Relaxed structures: Fm-3m LiF(100) on P-4m2 HgCdTe2(001) [zincblende (100)]

5 cells of LiF(100) on 2 of HgCdTe2(001), with [031] along [110]; the film is strained by +3.9% and +3.9% in the plane and −2.2% along its normal. The learned potential PET-MAD placed the film on the substrate, for up to three pairs of terminations. DFT then relaxed up to 6 Å on each side of the interface, with the rest of the substrate held and the rest of the film rigid, and the same atoms of each slab alone.

The interface (8 Cd, 45 F, 8 Hg, 45 Li and 16 Te atoms), relaxed in r2SCAN+rVV10:
122
Lattice="4.6089 4.6089 0 -4.6089 4.6089 0 0 0 56" pbc="T T F"
Hg 0.001 0.001 7.018
Te -0.002 2.632 7.136
Te 0.002 6.585 7.126
Cd -2.3 6.905 8.827
Cd 2.303 6.905 8.829
Te -2.317 4.601 10.461
Te 2.315 4.601 10.462
Hg 0 0 12.109
Hg 0 4.609 12.109
Te 0 2.304 13.754
Te 0 6.913 13.754
Cd -2.305 2.304 15.386
Cd 2.305 2.304 15.386
Te -2.304 4.609 17.018
Te 2.304 4.609 17.018
Hg 0 0 18.664
Hg 0 4.609 18.664
Te 0 2.304 20.31
Te 0 6.913 20.31
Cd -2.305 2.304 21.941
Cd 2.305 2.304 21.941
Te -2.304 4.609 23.573
Te 2.304 4.609 23.573
Hg 0 0 25.219
Hg 0 4.609 25.219
Te 0.004 2.317 26.846
Te -0.016 6.9 26.846
Cd 2.298 2.303 28.505
Cd 2.298 6.911 28.469
Te -2.64 4.588 30.16
Te 2.623 4.626 30.161
Hg -0.009 4.606 30.447
F -0.016 4.623 33.305
F -0.93 1.865 33.372
Li -1.895 3.698 33.423
F 2.749 3.682 33.429
Li 4.592 4.623 33.424
F -2.781 5.565 33.427
Li 1.864 5.553 33.424
F 0.897 7.381 33.373
Li 0.923 2.748 33.461
Li -0.956 6.499 33.46
Li -0.936 1.862 35.338
F -1.855 3.701 35.339
Li -0.017 4.623 35.333
F 4.593 4.624 35.349
F 1.823 5.546 35.339
Li 0.902 7.384 35.338
F 0.894 2.793 35.357
Li 2.749 3.709 35.355
Li -2.783 5.537 35.354
F -0.926 6.454 35.357
F -0.941 1.858 37.286
Li 0.901 2.783 37.298
Li -1.859 3.699 37.293
F 2.75 3.702 37.289
F -0.016 4.624 37.289
Li 4.592 4.623 37.295
F -2.782 5.545 37.289
Li 1.824 5.548 37.294
Li -0.936 6.463 37.297
F 0.909 7.389 37.286
Li -0.938 1.858 39.236
F 0.906 2.78 39.236
F -1.86 3.702 39.236
Li 2.749 3.702 39.236
Li -0.016 4.624 39.236
F 4.593 4.624 39.236
Li -2.781 5.545 39.236
F 1.827 5.545 39.236
F -0.938 6.467 39.236
Li 0.906 7.389 39.236
F -0.938 1.858 41.176
Li 0.906 2.78 41.176
Li -1.86 3.702 41.176
F 2.749 3.702 41.176
F -0.016 4.624 41.176
Li 4.593 4.624 41.176
F -2.781 5.545 41.176
Li 1.827 5.545 41.176
Li -0.938 6.467 41.176
F 0.906 7.389 41.176
Li -0.938 1.858 43.117
F 0.906 2.78 43.117
F -1.86 3.702 43.117
Li 2.749 3.702 43.117
Li -0.016 4.624 43.117
F 4.593 4.624 43.117
Li -2.781 5.545 43.117
F 1.827 5.545 43.117
F -0.938 6.467 43.117
Li 0.906 7.389 43.117
F -0.938 1.858 45.057
Li 0.906 2.78 45.057
Li -1.86 3.702 45.057
F 2.749 3.702 45.057
F -0.016 4.624 45.057
Li 4.593 4.624 45.057
F -2.781 5.545 45.057
Li 1.827 5.545 45.057
Li -0.938 6.467 45.057
F 0.906 7.389 45.057
Li -0.926 1.865 47.012
F 0.905 2.778 47.001
F -1.86 3.7 47.001
Li 2.761 3.709 47.012
Li -0.005 4.63 47.012
F 4.592 4.622 47.001
F 1.827 5.543 47.001
Li -2.77 5.552 47.012
F -0.938 6.465 47.001
Li 0.917 7.396 47.012
Li -0.014 0.016 48.909
Li 0.908 2.781 48.909
Li -1.857 3.703 48.909
Li 1.83 5.546 48.909
Li -0.936 6.468 48.909
F -0.935 1.858 48.986
F 2.752 3.701 48.986
F -0.013 4.623 48.986
F -2.778 5.545 48.986
F 0.909 7.388 48.986

The strained slab of Fm-3m LiF(100) alone (45 F and 45 Li atoms), relaxed in r2SCAN+rVV10:
90
Lattice="4.6089 4.6089 0 -4.6089 4.6089 0 0 0 28.8" pbc="T T F"
F -0.937 1.859 6.606
F 2.752 3.702 6.605
F -0.015 4.625 6.606
F -2.78 5.548 6.606
F 0.907 7.391 6.606
Li 0.907 2.78 6.664
Li -1.858 3.705 6.666
Li 4.592 4.622 6.665
Li 1.829 5.551 6.665
Li -0.941 6.471 6.665
F -0.015 0.016 8.576
Li -0.939 1.861 8.564
F 0.907 2.782 8.576
F -1.858 3.704 8.576
Li 2.747 3.704 8.564
Li -0.018 4.625 8.561
Li -2.784 5.544 8.563
F 1.829 5.547 8.576
F -0.936 6.47 8.576
Li 0.903 7.388 8.563
F -0.937 1.861 10.518
Li 0.902 2.78 10.519
Li -1.862 3.702 10.519
F 2.75 3.704 10.518
F -0.016 4.626 10.518
Li 4.589 4.625 10.518
F -2.781 5.548 10.518
Li 1.823 5.545 10.52
Li -0.941 6.468 10.519
F 0.906 7.391 10.518
F -0.018 0.017 12.464
Li -0.939 1.86 12.464
F 0.904 2.782 12.464
F -1.861 3.704 12.464
Li 2.748 3.704 12.464
Li -0.017 4.626 12.464
Li -2.783 5.548 12.464
F 1.826 5.548 12.464
F -0.939 6.469 12.464
Li 0.904 7.391 12.464
Li -0.018 0.017 14.404
F -0.939 1.86 14.404
Li 0.904 2.782 14.404
Li -1.861 3.704 14.404
F 2.748 3.704 14.404
F -0.017 4.626 14.404
F -2.783 5.548 14.404
Li 1.826 5.548 14.404
Li -0.939 6.469 14.404
F 0.904 7.391 14.404
F -0.018 0.017 16.345
Li -0.939 1.86 16.345
F 0.904 2.782 16.345
F -1.861 3.704 16.345
Li 2.748 3.704 16.345
Li -0.017 4.626 16.345
Li -2.783 5.548 16.345
F 1.826 5.548 16.345
F -0.939 6.469 16.345
Li 0.904 7.391 16.345
Li -0.018 0.017 18.285
F -0.939 1.86 18.285
Li 0.904 2.782 18.285
Li -1.861 3.704 18.285
F 2.748 3.704 18.285
F -0.017 4.626 18.285
F -2.783 5.548 18.285
Li 1.826 5.548 18.285
Li -0.939 6.469 18.285
F 0.904 7.391 18.285
Li -0.928 1.867 20.24
F 0.904 2.78 20.229
F -1.862 3.702 20.229
Li 2.759 3.711 20.24
Li -0.006 4.633 20.24
F 4.591 4.624 20.229
F 1.825 5.545 20.229
Li -2.771 5.554 20.24
F -0.94 6.467 20.229
Li 0.916 7.398 20.24
Li -0.015 0.018 22.137
Li 0.906 2.783 22.137
Li -1.859 3.705 22.137
Li 1.828 5.549 22.137
Li -0.937 6.47 22.137
F -0.936 1.86 22.214
F 2.751 3.703 22.214
F -0.014 4.625 22.214
F -2.78 5.547 22.214
F 0.907 7.39 22.214
